Relaxed structures: P63/mmc Ru(0001) on I41md NbAs(001)

9 cells of Ru(0001) on 5 of NbAs(001), with [1-100] along [1-10]; the film is strained by +4.5% and +0.5% in the plane and −1.0% along its normal. The learned potential PET-MAD placed the film on the substrate, for up to three pairs of terminations. DFT then relaxed up to 6 Å on each side of the interface, with the rest of the substrate held and the rest of the film rigid, and the same atoms of each slab alone.

The interface (As20Nb20Ru54), relaxed in r2SCAN+rVV10:
94
Lattice="3.4535 3.4535 0 -10.3606 6.9071 0 0 0 35.84" pbc="T T F"
As -1.729 1.72 6.78
As -5.183 5.173 6.78
As -1.729 5.173 6.78
As -8.636 8.627 6.78
As -5.183 8.627 6.78
Nb -3.453 3.447 7.704
Nb 0 3.447 7.704
Nb -6.907 6.901 7.704
Nb -3.453 6.901 7.704
Nb -6.907 10.354 7.704
As 0.001 1.72 9.704
As -6.906 5.173 9.704
As -3.453 5.173 9.704
As 0.001 5.173 9.704
As -6.906 8.627 9.704
Nb -1.725 3.448 10.676
Nb 1.728 3.448 10.676
Nb -8.633 6.902 10.676
Nb -5.179 6.902 10.676
Nb -1.725 6.902 10.676
As -3.453 3.449 12.631
As 0.007 3.458 12.63
As -10.358 6.907 12.636
As -6.901 6.923 12.633
As -3.452 6.91 12.624
Nb -1.714 1.731 13.585
Nb 1.723 1.734 13.598
Nb -5.178 5.184 13.578
Nb -1.733 5.18 13.574
Nb -5.162 8.646 13.584
As -1.673 3.477 15.562
As 1.729 3.463 15.59
As -8.62 6.905 15.579
As -5.128 6.938 15.561
As -1.768 6.875 15.552
Nb -3.489 5.119 16.525
Nb -6.84 5.216 16.522
Nb 0.024 5.253 16.516
Nb -6.888 8.629 16.533
Nb 0.01 1.729 16.555
Ru -1.406 1.565 18.738
Ru 1.391 2.299 18.711
Ru -3.226 3.417 18.75
Ru -5.163 5.408 18.722
Ru -2.457 6.136 18.659
Ru -4.48 8.086 18.722
Ru -6.353 9.954 18.738
Ru -0.52 4.177 18.764
Ru -7.018 7.245 18.769
Ru 0.236 1.171 20.799
Ru -1.696 3.074 20.832
Ru 0.99 3.836 20.821
Ru -6.297 4.221 20.786
Ru -3.591 5.019 20.781
Ru -0.94 5.767 20.794
Ru -8.225 6.141 20.81
Ru -5.521 6.912 20.834
Ru -7.444 8.846 20.808
Ru -1.308 1.531 22.891
Ru 1.378 2.305 22.891
Ru -3.241 3.466 22.889
Ru -0.551 4.237 22.892
Ru -5.146 5.365 22.889
Ru -2.46 6.15 22.885
Ru -9.754 6.537 22.89
Ru -7.077 7.302 22.893
Ru -4.374 8.062 22.886
Ru 0.232 1.171 25.006
Ru -1.687 3.089 25.006
Ru 0.999 3.857 25.006
Ru -6.291 4.241 25.006
Ru -3.605 5.008 25.006
Ru -0.919 5.776 25.006
Ru -8.21 6.159 25.006
Ru -5.524 6.927 25.006
Ru -7.442 8.845 25.006
Ru -1.31 1.544 27.132
Ru 1.376 2.311 27.132
Ru -3.229 3.462 27.132
Ru -0.543 4.23 27.132
Ru -5.148 5.381 27.132
Ru -2.462 6.149 27.132
Ru -9.752 6.532 27.132
Ru -7.066 7.3 27.132
Ru -4.38 8.067 27.132
Ru 0.242 1.179 29.157
Ru -1.677 3.098 29.157
Ru 1.009 3.865 29.157
Ru -6.282 4.249 29.157
Ru -3.596 5.016 29.157
Ru -0.909 5.784 29.157
Ru -8.2 6.167 29.157
Ru -5.514 6.935 29.157
Ru -7.433 8.853 29.157

The strained slab of P63/mmc Ru(0001) alone (Ru54), relaxed in r2SCAN+rVV10:
54
Lattice="3.4535 3.4535 0 -10.3606 6.9071 0 0 0 24" pbc="T T F"
Ru -1.306 1.552 6.822
Ru 1.38 2.319 6.822
Ru -3.225 3.47 6.822
Ru -0.539 4.238 6.822
Ru -5.143 5.389 6.822
Ru -2.457 6.157 6.822
Ru -9.748 6.54 6.822
Ru -7.062 7.308 6.822
Ru -4.376 8.075 6.822
Ru 0.25 1.189 8.826
Ru -1.669 3.108 8.826
Ru 1.017 3.875 8.826
Ru -6.273 4.259 8.826
Ru -3.587 5.027 8.826
Ru -0.901 5.794 8.826
Ru -8.192 6.178 8.826
Ru -5.506 6.945 8.826
Ru -7.425 8.864 8.826
Ru -1.296 1.559 10.93
Ru 1.39 2.327 10.93
Ru -3.215 3.478 10.93
Ru -0.528 4.245 10.93
Ru -5.133 5.397 10.93
Ru -2.447 6.164 10.93
Ru -9.738 6.548 10.93
Ru -7.052 7.315 10.93
Ru -4.366 8.083 10.93
Ru 0.255 1.192 13.044
Ru -1.664 3.111 13.044
Ru 1.022 3.878 13.044
Ru -6.269 4.262 13.044
Ru -3.583 5.029 13.044
Ru -0.897 5.797 13.044
Ru -8.187 6.18 13.044
Ru -5.501 6.948 13.044
Ru -7.42 8.866 13.044
Ru -1.288 1.565 15.17
Ru 1.398 2.332 15.17
Ru -3.207 3.484 15.17
Ru -0.52 4.251 15.17
Ru -5.125 5.402 15.17
Ru -2.439 6.17 15.17
Ru -9.73 6.553 15.17
Ru -7.044 7.321 15.17
Ru -4.358 8.088 15.17
Ru 0.264 1.2 17.195
Ru -1.654 3.119 17.195
Ru 1.032 3.886 17.195
Ru -6.259 4.27 17.195
Ru -3.573 5.037 17.195
Ru -0.887 5.805 17.195
Ru -8.178 6.188 17.195
Ru -5.492 6.956 17.195
Ru -7.41 8.874 17.195
